Relaxed structures from a DFT study of Ti(CH3)Cl2 adsorbed on Al-terminated γ-TiAl(110)

They can include metastable forms and reference structures, such as a clean host or a free molecule. Learned potentials proposed many of the starting structures, and made any amorphous part.

A slab (Al48CCl2H3Ti37), relaxed in rev-vdW-DF2 with the first 48 atoms held:
91
Lattice="12.1905 0 0 -4.0635 11.2331 0 0 0 25" pbc="T T F"
Al 0 1.404 6
Al 4.064 1.404 6
Al 8.127 1.404 6
Al 0 4.212 6
Al 4.064 4.212 6
Al 8.127 4.212 6
Al 0 7.021 6
Al 4.064 7.021 6
Al 8.127 7.021 6
Al 0 9.829 6
Al 4.064 9.829 6
Al 8.127 9.829 6
Ti 2.032 0 7.404
Ti 6.095 0 7.404
Ti 10.159 0 7.404
Ti 2.032 2.808 7.404
Ti 6.095 2.808 7.404
Ti 10.159 2.808 7.404
Ti -2.032 5.617 7.404
Ti 2.032 5.617 7.404
Ti 6.095 5.617 7.404
Ti -2.032 8.425 7.404
Ti 2.032 8.425 7.404
Ti 6.095 8.425 7.404
Al 0 1.404 8.808
Al 4.064 1.404 8.808
Al 8.127 1.404 8.808
Al 0 4.212 8.808
Al 4.064 4.212 8.808
Al 8.127 4.212 8.808
Al 0 7.021 8.808
Al 4.064 7.021 8.808
Al 8.127 7.021 8.808
Al 0 9.829 8.808
Al 4.064 9.829 8.808
Al 8.127 9.829 8.808
Ti 2.032 0 10.212
Ti 6.095 0 10.212
Ti 10.159 0 10.212
Ti 2.032 2.808 10.212
Ti 6.095 2.808 10.212
Ti 10.159 2.808 10.212
Ti -2.032 5.617 10.212
Ti 2.032 5.617 10.212
Ti 6.095 5.617 10.212
Ti -2.032 8.425 10.212
Ti 2.032 8.425 10.212
Ti 6.095 8.425 10.212
Al 0.002 1.408 11.633
Al 4.066 1.408 11.623
Al 8.121 1.39 11.633
Al 0.001 4.212 11.626
Al 4.064 4.224 11.632
Al 8.125 4.211 11.634
Al -0.002 7.022 11.639
Al 4.062 7.033 11.646
Al 8.135 7.007 11.629
Al -0.007 9.823 11.625
Al 4.058 9.818 11.644
Al 8.138 9.838 11.624
Ti 2.048 0.009 13.042
Ti 2.045 2.828 13.036
Ti 6.1 2.8 13.034
Ti 10.139 2.793 13.037
Ti -2.06 8.42 13.034
Ti 6.184 8.422 13.042
Ti 6.106 11.217 13.045
Ti -2.012 5.612 13.057
Ti 2.036 5.644 13.072
Ti 6.089 5.636 13.06
Ti 1.972 8.415 13.139
Ti 2.022 11.202 13.054
Al 0.011 1.403 14.347
Al 4.052 1.429 14.333
Al -0.019 4.177 14.323
Al 4.107 9.812 14.345
Al 8.12 1.383 14.364
Al 4.075 4.22 14.352
Al 8.125 4.21 14.358
Al 8.148 7.006 14.386
Al 8.158 9.84 14.375
Al -0.091 9.864 14.429
Al -0.073 7.003 14.517
Al 4.142 7.041 14.464
Ti 1.881 8.33 15.813
C 0.423 6.807 16.634
H 0.975 5.869 16.792
H -0.654 6.595 16.764
Cl 0.735 10.124 16.806
Cl 3.718 7.227 16.865
H 0.649 7.489 17.482

A slab (Al48CCl2H3Ti37, net moment 0.3 μB), relaxed in rev-vdW-DF2 with the first 48 atoms held:
91
Lattice="12.1905 0 0 -4.0635 11.2331 0 0 0 25" pbc="T T F"
Al 0 1.404 6
Al 4.064 1.404 6
Al 8.127 1.404 6
Al 0 4.212 6
Al 4.064 4.212 6
Al 8.127 4.212 6
Al 0 7.021 6
Al 4.064 7.021 6
Al 8.127 7.021 6
Al 0 9.829 6
Al 4.064 9.829 6
Al 8.127 9.829 6
Ti 2.032 0 7.404
Ti 6.095 0 7.404
Ti 10.159 0 7.404
Ti 2.032 2.808 7.404
Ti 6.095 2.808 7.404
Ti 10.159 2.808 7.404
Ti -2.032 5.617 7.404
Ti 2.032 5.617 7.404
Ti 6.095 5.617 7.404
Ti -2.032 8.425 7.404
Ti 2.032 8.425 7.404
Ti 6.095 8.425 7.404
Al 0 1.404 8.808
Al 4.064 1.404 8.808
Al 8.127 1.404 8.808
Al 0 4.212 8.808
Al 4.064 4.212 8.808
Al 8.127 4.212 8.808
Al 0 7.021 8.808
Al 4.064 7.021 8.808
Al 8.127 7.021 8.808
Al 0 9.829 8.808
Al 4.064 9.829 8.808
Al 8.127 9.829 8.808
Ti 2.032 0 10.212
Ti 6.095 0 10.212
Ti 10.159 0 10.212
Ti 2.032 2.808 10.212
Ti 6.095 2.808 10.212
Ti 10.159 2.808 10.212
Ti -2.032 5.617 10.212
Ti 2.032 5.617 10.212
Ti 6.095 5.617 10.212
Ti -2.032 8.425 10.212
Ti 2.032 8.425 10.212
Ti 6.095 8.425 10.212
Al 0 1.416 11.632
Al 4.066 1.401 11.632
Al 8.127 1.399 11.622
Al 4.078 4.204 11.625
Al 8.117 4.214 11.623
Al 4.072 7.035 11.631
Al 8.12 7.025 11.626
Al -0.005 9.817 11.633
Al 4.064 9.824 11.637
Al 8.132 9.836 11.623
Al 0 4.221 11.651
Al -0.003 7.004 11.655
Ti 2.037 0 13.041
Ti 10.162 0.015 13.032
Ti 2.052 2.823 13.042
Ti 2.132 5.619 13.045
Ti 6.081 5.621 13.03
Ti 2.029 11.219 13.032
Ti 6.124 2.803 13.051
Ti 10.142 2.838 13.05
Ti 10.066 5.625 13.103
Ti -2.037 8.4 13.062
Ti 2.006 8.395 13.074
Ti 6.131 8.43 13.051
Al 8.112 1.372 14.336
Al 8.119 9.864 14.339
Al 0.002 1.425 14.354
Al 4.077 1.405 14.351
Al 0.051 4.213 14.364
Al 4.1 4.203 14.378
Al 4.092 7.037 14.387
Al -0.003 9.829 14.353
Al 4.073 9.817 14.35
Al 8.059 4.188 14.465
Al 0.038 6.98 14.514
Al 8.038 7.053 14.498
Ti -2.012 5.668 15.742
C -0.289 6.843 16.649
H 0.811 6.94 16.704
Cl 8.946 3.907 16.759
Cl 8.644 7.273 16.79
H -0.727 7.742 17.109
H -0.484 5.969 17.319

A slab (Al48CCl2H3Ti37, net moment 0.2 μB), relaxed in rev-vdW-DF2 with the first 48 atoms held:
91
Lattice="12.1905 0 0 -4.0635 11.2331 0 0 0 25" pbc="T T F"
Al 0 1.404 6
Al 4.064 1.404 6
Al 8.127 1.404 6
Al 0 4.212 6
Al 4.064 4.212 6
Al 8.127 4.212 6
Al 0 7.021 6
Al 4.064 7.021 6
Al 8.127 7.021 6
Al 0 9.829 6
Al 4.064 9.829 6
Al 8.127 9.829 6
Ti 2.032 0 7.404
Ti 6.095 0 7.404
Ti 10.159 0 7.404
Ti 2.032 2.808 7.404
Ti 6.095 2.808 7.404
Ti 10.159 2.808 7.404
Ti -2.032 5.617 7.404
Ti 2.032 5.617 7.404
Ti 6.095 5.617 7.404
Ti -2.032 8.425 7.404
Ti 2.032 8.425 7.404
Ti 6.095 8.425 7.404
Al 0 1.404 8.808
Al 4.064 1.404 8.808
Al 8.127 1.404 8.808
Al 0 4.212 8.808
Al 4.064 4.212 8.808
Al 8.127 4.212 8.808
Al 0 7.021 8.808
Al 4.064 7.021 8.808
Al 8.127 7.021 8.808
Al 0 9.829 8.808
Al 4.064 9.829 8.808
Al 8.127 9.829 8.808
Ti 2.032 0 10.212
Ti 6.095 0 10.212
Ti 10.159 0 10.212
Ti 2.032 2.808 10.212
Ti 6.095 2.808 10.212
Ti 10.159 2.808 10.212
Ti -2.032 5.617 10.212
Ti 2.032 5.617 10.212
Ti 6.095 5.617 10.212
Ti -2.032 8.425 10.212
Ti 2.032 8.425 10.212
Ti 6.095 8.425 10.212
Al 0.007 1.4 11.636
Al 4.05 1.414 11.624
Al 8.132 1.401 11.648
Al 0.001 4.215 11.621
Al 4.061 4.216 11.63
Al 8.128 4.199 11.636
Al 0.001 7.024 11.633
Al 4.07 7.035 11.632
Al 8.122 7.015 11.623
Al -0.008 9.818 11.627
Al 4.067 9.845 11.647
Al 8.131 9.828 11.63
Ti 2.057 0 13.034
Ti 6.006 0.003 13.038
Ti 6.069 2.797 13.045
Ti 2.046 5.635 13.027
Ti 6.087 5.621 13.041
Ti 10.152 5.601 13.031
Ti -2.056 8.419 13.043
Ti 2.012 2.813 13.052
Ti 10.182 2.779 13.068
Ti 2.052 8.453 13.064
Ti 6.09 8.454 13.07
Ti 6.161 11.225 13.13
Al 0.022 4.256 14.314
Al -0.005 7.032 14.345
Al 8.135 6.987 14.334
Al 4.03 1.414 14.382
Al 8.076 1.409 14.355
Al 4.05 4.217 14.354
Al 8.118 4.192 14.353
Al 4.068 7.03 14.361
Al -0.023 9.816 14.383
Al 0.07 1.426 14.521
Al 8.235 9.788 14.477
Al 3.989 9.867 14.49
Ti 10.287 0.039 15.762
C 11.513 1.624 16.613
H 10.501 2.082 16.742
H 0.012 2.477 16.691
Cl 7.692 9.579 16.776
Cl 4.333 10.182 16.84
H 11.745 0.963 17.468

A slab (Al48CCl2H3Ti37), relaxed in rev-vdW-DF2 with the first 48 atoms held:
91
Lattice="12.1905 0 0 -4.0635 11.2331 0 0 0 25" pbc="T T F"
Al 0 1.404 6
Al 4.064 1.404 6
Al 8.127 1.404 6
Al 0 4.212 6
Al 4.064 4.212 6
Al 8.127 4.212 6
Al 0 7.021 6
Al 4.064 7.021 6
Al 8.127 7.021 6
Al 0 9.829 6
Al 4.064 9.829 6
Al 8.127 9.829 6
Ti 2.032 0 7.404
Ti 6.095 0 7.404
Ti 10.159 0 7.404
Ti 2.032 2.808 7.404
Ti 6.095 2.808 7.404
Ti 10.159 2.808 7.404
Ti -2.032 5.617 7.404
Ti 2.032 5.617 7.404
Ti 6.095 5.617 7.404
Ti -2.032 8.425 7.404
Ti 2.032 8.425 7.404
Ti 6.095 8.425 7.404
Al 0 1.404 8.808
Al 4.064 1.404 8.808
Al 8.127 1.404 8.808
Al 0 4.212 8.808
Al 4.064 4.212 8.808
Al 8.127 4.212 8.808
Al 0 7.021 8.808
Al 4.064 7.021 8.808
Al 8.127 7.021 8.808
Al 0 9.829 8.808
Al 4.064 9.829 8.808
Al 8.127 9.829 8.808
Ti 2.032 0 10.212
Ti 6.095 0 10.212
Ti 10.159 0 10.212
Ti 2.032 2.808 10.212
Ti 6.095 2.808 10.212
Ti 10.159 2.808 10.212
Ti -2.032 5.617 10.212
Ti 2.032 5.617 10.212
Ti 6.095 5.617 10.212
Ti -2.032 8.425 10.212
Ti 2.032 8.425 10.212
Ti 6.095 8.425 10.212
Al -0.008 1.393 11.626
Al 4.067 1.42 11.646
Al 8.131 1.403 11.629
Al -0.013 4.223 11.623
Al 4.068 4.21 11.646
Al 8.134 4.208 11.636
Al -0.002 7.026 11.63
Al 4.065 7.007 11.636
Al 8.128 7.022 11.622
Al 0.006 9.844 11.633
Al 4.059 9.823 11.624
Al 8.128 9.831 11.633
Ti 1.942 2.811 13.036
Ti 10.185 2.809 13.034
Ti 2.003 5.606 13.044
Ti -2.018 8.444 13.027
Ti 2.024 8.431 13.043
Ti 6.09 8.408 13.031
Ti 6.074 11.227 13.042
Ti 2.05 0.028 13.063
Ti 6.089 0.03 13.071
Ti 6.16 2.8 13.131
Ti 6.119 5.586 13.07
Ti 10.14 5.622 13.051
Al 4.009 4.218 14.348
Al 8.151 7.064 14.315
Al 4.074 9.795 14.334
Al 8.122 9.84 14.346
Al -0.022 1.392 14.382
Al -0.034 4.223 14.381
Al -0.014 7.027 14.355
Al 4.054 7 14.353
Al 0.003 9.84 14.362
Al 3.989 1.444 14.488
Al 8.237 1.364 14.469
Al 8.197 4.233 14.519
Ti 6.227 2.847 15.762
C 7.444 4.434 16.611
H 6.446 4.923 16.726
H 8.163 5.263 16.693
Cl 7.684 1.155 16.77
Cl 4.324 1.792 16.843
H 7.647 3.77 17.473
